Relaxed structures: F-43m GaP(110) on F-43m TbNiSb(110)

4 cells of GaP(110) on 3 of TbNiSb(110), with [1-10] along [1-1-2]; the film is strained by +0.7% and +0.7% in the plane and −0.2% along its normal. The learned potential PET-MAD placed the film on the substrate, for up to three pairs of terminations. DFT then relaxed up to 6 Å on each side of the interface, with the rest of the substrate held and the rest of the film rigid, and the same atoms of each slab alone.

The interface (40 Ga, 30 Ni, 40 P, 30 Sb and 30 Tb atoms), relaxed in r2SCAN+rVV10:
170
Lattice="4.466 6.3159 0 -8.932 6.3159 0 0 0 53.76" pbc="T T F"
Sb -6.699 6.381 7.016
Sb -2.233 6.381 7.016
Sb 2.233 6.381 7.016
Tb -2.236 3.202 7.076
Tb 2.23 3.202 7.076
Tb -2.236 9.518 7.076
Ni -0.003 1.513 7.267
Ni -4.47 7.829 7.267
Ni -0.004 7.829 7.267
Sb -4.468 3.17 9.301
Sb -0.002 3.17 9.301
Ni -2.233 4.714 9.318
Ni 2.233 4.714 9.318
Tb -4.465 6.309 9.324
Tb 0 6.309 9.324
Sb -4.468 9.486 9.301
Ni -2.233 11.03 9.318
Tb -4.465 12.625 9.324
Ni 0 1.579 11.55
Tb -2.233 3.158 11.55
Tb 2.233 3.158 11.55
Sb -6.699 6.316 11.55
Sb -2.233 6.316 11.55
Sb 2.233 6.316 11.55
Ni -4.466 7.895 11.55
Ni 0 7.895 11.55
Tb -2.233 9.474 11.55
Tb 0 0 13.782
Sb -4.466 3.158 13.782
Sb 0 3.158 13.782
Ni -6.699 4.737 13.782
Ni -2.233 4.737 13.782
Ni 2.233 4.737 13.782
Tb -4.466 6.316 13.782
Tb 0 6.316 13.782
Sb -4.466 9.474 13.782
Ni 0 1.579 16.015
Tb -2.233 3.158 16.015
Tb 2.233 3.158 16.015
Sb -6.699 6.316 16.015
Sb -2.233 6.316 16.015
Sb 2.233 6.316 16.015
Ni -4.466 7.895 16.015
Ni 0 7.895 16.015
Tb -2.233 9.474 16.015
Tb 0 0 18.248
Sb -4.466 3.158 18.248
Sb 0 3.158 18.248
Ni -6.699 4.737 18.248
Ni -2.233 4.737 18.248
Ni 2.233 4.737 18.248
Tb -4.466 6.316 18.248
Tb 0 6.316 18.248
Sb -4.466 9.474 18.248
Ni 0 1.579 20.482
Tb -2.233 3.158 20.482
Tb 2.233 3.158 20.482
Sb -6.699 6.316 20.482
Sb -2.233 6.316 20.482
Sb 2.233 6.316 20.482
Ni -4.466 7.895 20.482
Ni 0 7.895 20.482
Tb -2.233 9.474 20.482
Sb -4.436 3.152 22.721
Sb -0.041 3.17 22.687
Ni -6.681 4.744 22.683
Ni 2.223 4.763 22.652
Tb -8.915 6.323 22.686
Tb -4.442 6.301 22.745
Tb -0.04 6.324 22.739
Sb -4.466 9.466 22.671
Ni -2.239 4.717 22.759
Tb -6.717 9.424 24.798
Tb -2.242 9.431 24.828
Ni -0.022 1.627 24.858
Sb 2.235 6.324 24.851
Sb -6.703 6.283 24.955
Ni -4.471 7.799 25.033
Ni 0.008 7.912 24.98
Tb -2.229 3.186 25.059
Sb -2.218 6.309 25.142
Sb -4.476 9.574 26.884
Ni 2.354 4.719 26.964
Tb -0.098 0.152 27.074
Sb 0.183 3.231 27.135
Ni -2.388 11.094 27.121
Sb -0.315 9.566 27.163
Tb 0.4 6.443 27.338
Ni -2.128 4.86 27.372
Tb -4.632 6.393 27.447
Ga 3.184 4.826 29.224
P -7.569 5.567 29.159
Ga -7.611 8.005 29.304
P -5.317 8.687 29.269
Ga -3.143 4.25 29.448
P -1.191 5.641 29.38
P 1.572 8.232 29.441
Ga -0.774 8.02 29.569
Ga 0.113 4.725 31.212
Ga -6.607 4.837 31.207
P -4.316 5.42 31.17
Ga -4.211 7.805 31.18
P 0.229 2.358 31.287
P -2.077 8.788 31.293
Ga -1.926 1.394 31.423
P 2.392 5.386 31.36
P -5.344 8.575 33.144
P -3.148 2.334 33.198
Ga -3.173 4.698 33.157
P -7.66 5.52 33.186
P -0.958 5.513 33.164
Ga -7.592 7.879 33.191
Ga -0.918 7.879 33.175
Ga -5.38 10.93 33.212
Ga -2.039 1.534 35.094
P 0.188 2.328 35.094
Ga -6.505 4.692 35.094
Ga 0.194 4.692 35.094
P -4.278 5.486 35.094
P 2.421 5.486 35.094
Ga -4.272 7.85 35.094
P -2.045 8.644 35.094
P -3.161 2.328 37.011
Ga -3.156 4.692 37.011
P -7.627 5.486 37.011
P -0.928 5.486 37.011
Ga -7.622 7.85 37.011
Ga -0.923 7.85 37.011
P -5.394 8.644 37.011
Ga -5.389 11.008 37.011
Ga -2.039 1.534 38.927
P 0.188 2.328 38.928
Ga -6.505 4.692 38.927
Ga 0.194 4.692 38.927
P -4.278 5.486 38.928
P 2.421 5.486 38.928
Ga -4.272 7.85 38.927
P -2.045 8.644 38.928
P -3.161 2.328 40.844
Ga -3.156 4.692 40.844
P -7.627 5.486 40.844
P -0.928 5.486 40.844
Ga -7.622 7.85 40.844
Ga -0.923 7.85 40.844
P -5.394 8.644 40.844
Ga -5.389 11.008 40.844
Ga -2.027 1.528 42.737
Ga -6.493 4.685 42.737
Ga 0.206 4.685 42.737
Ga -4.26 7.843 42.737
P 0.207 2.315 42.772
P -4.259 5.473 42.772
P 2.44 5.473 42.772
P -2.026 8.631 42.772
P -3.162 2.329 44.662
Ga -3.154 4.693 44.741
P -7.628 5.487 44.662
P -0.929 5.487 44.662
Ga -7.62 7.851 44.741
Ga -0.921 7.851 44.741
P -5.395 8.645 44.662
Ga -5.387 11.009 44.741
Ga -1.728 1.311 46.182
Ga -6.194 4.469 46.182
Ga 0.505 4.469 46.182
Ga -3.961 7.627 46.182
P 0.314 2.237 46.779
P -4.152 5.395 46.779
P 2.547 5.395 46.779
P -1.919 8.553 46.779

The strained slab of F-43m GaP(110) alone (40 Ga and 40 P atoms), relaxed in r2SCAN+rVV10:
80
Lattice="4.466 6.3159 0 -8.932 6.3159 0 0 0 30.72" pbc="T T F"
P -0.815 5.388 6.55
P -3.047 2.23 6.552
P -7.514 5.389 6.553
P -5.28 8.547 6.552
Ga -2.855 4.461 7.149
Ga -7.32 7.62 7.148
Ga -0.621 7.621 7.147
Ga -5.088 10.778 7.148
Ga -2.047 1.526 8.589
Ga -6.512 4.685 8.59
Ga 0.186 4.685 8.588
Ga -4.28 7.843 8.59
P 0.178 2.321 8.667
P -4.287 5.479 8.667
P 2.41 5.479 8.667
P -2.055 8.637 8.666
P -3.153 2.307 10.557
Ga -3.154 4.676 10.594
P -7.619 5.466 10.558
P -0.922 5.465 10.557
Ga -7.619 7.835 10.594
Ga -0.921 7.835 10.593
P -5.386 8.625 10.558
Ga -5.387 10.993 10.593
Ga -2.052 1.526 12.485
P 0.175 2.32 12.485
Ga -6.518 4.684 12.485
Ga 0.181 4.684 12.485
P -4.291 5.478 12.485
P 2.408 5.478 12.485
Ga -4.285 7.841 12.485
P -2.058 8.636 12.485
P -3.174 2.32 14.402
Ga -3.168 4.684 14.402
P -7.64 5.478 14.402
P -0.941 5.478 14.402
Ga -7.635 7.841 14.402
Ga -0.935 7.841 14.402
P -5.407 8.636 14.402
Ga -5.402 10.999 14.402
Ga -2.052 1.526 16.318
P 0.175 2.32 16.318
Ga -6.518 4.684 16.318
Ga 0.181 4.684 16.318
P -4.291 5.478 16.318
P 2.408 5.478 16.318
Ga -4.285 7.841 16.318
P -2.058 8.636 16.318
P -3.174 2.32 18.235
Ga -3.168 4.684 18.235
P -7.64 5.478 18.235
P -0.941 5.478 18.235
Ga -7.635 7.841 18.235
Ga -0.935 7.841 18.235
P -5.407 8.636 18.235
Ga -5.402 10.999 18.235
Ga -2.04 1.519 20.127
Ga -6.506 4.677 20.127
Ga 0.193 4.677 20.127
Ga -4.273 7.835 20.127
P 0.194 2.307 20.163
P -4.272 5.465 20.163
P 2.427 5.465 20.163
P -2.039 8.623 20.163
P -3.175 2.321 22.053
Ga -3.167 4.684 22.132
P -7.641 5.478 22.053
P -0.942 5.478 22.053
Ga -7.633 7.842 22.132
Ga -0.934 7.842 22.132
P -5.408 8.636 22.053
Ga -5.4 11 22.132
Ga -1.74 1.303 23.573
Ga -6.206 4.461 23.573
Ga 0.493 4.461 23.573
Ga -3.973 7.619 23.573
P 0.302 2.228 24.17
P -4.164 5.386 24.17
P 2.535 5.386 24.17
P -1.931 8.544 24.17
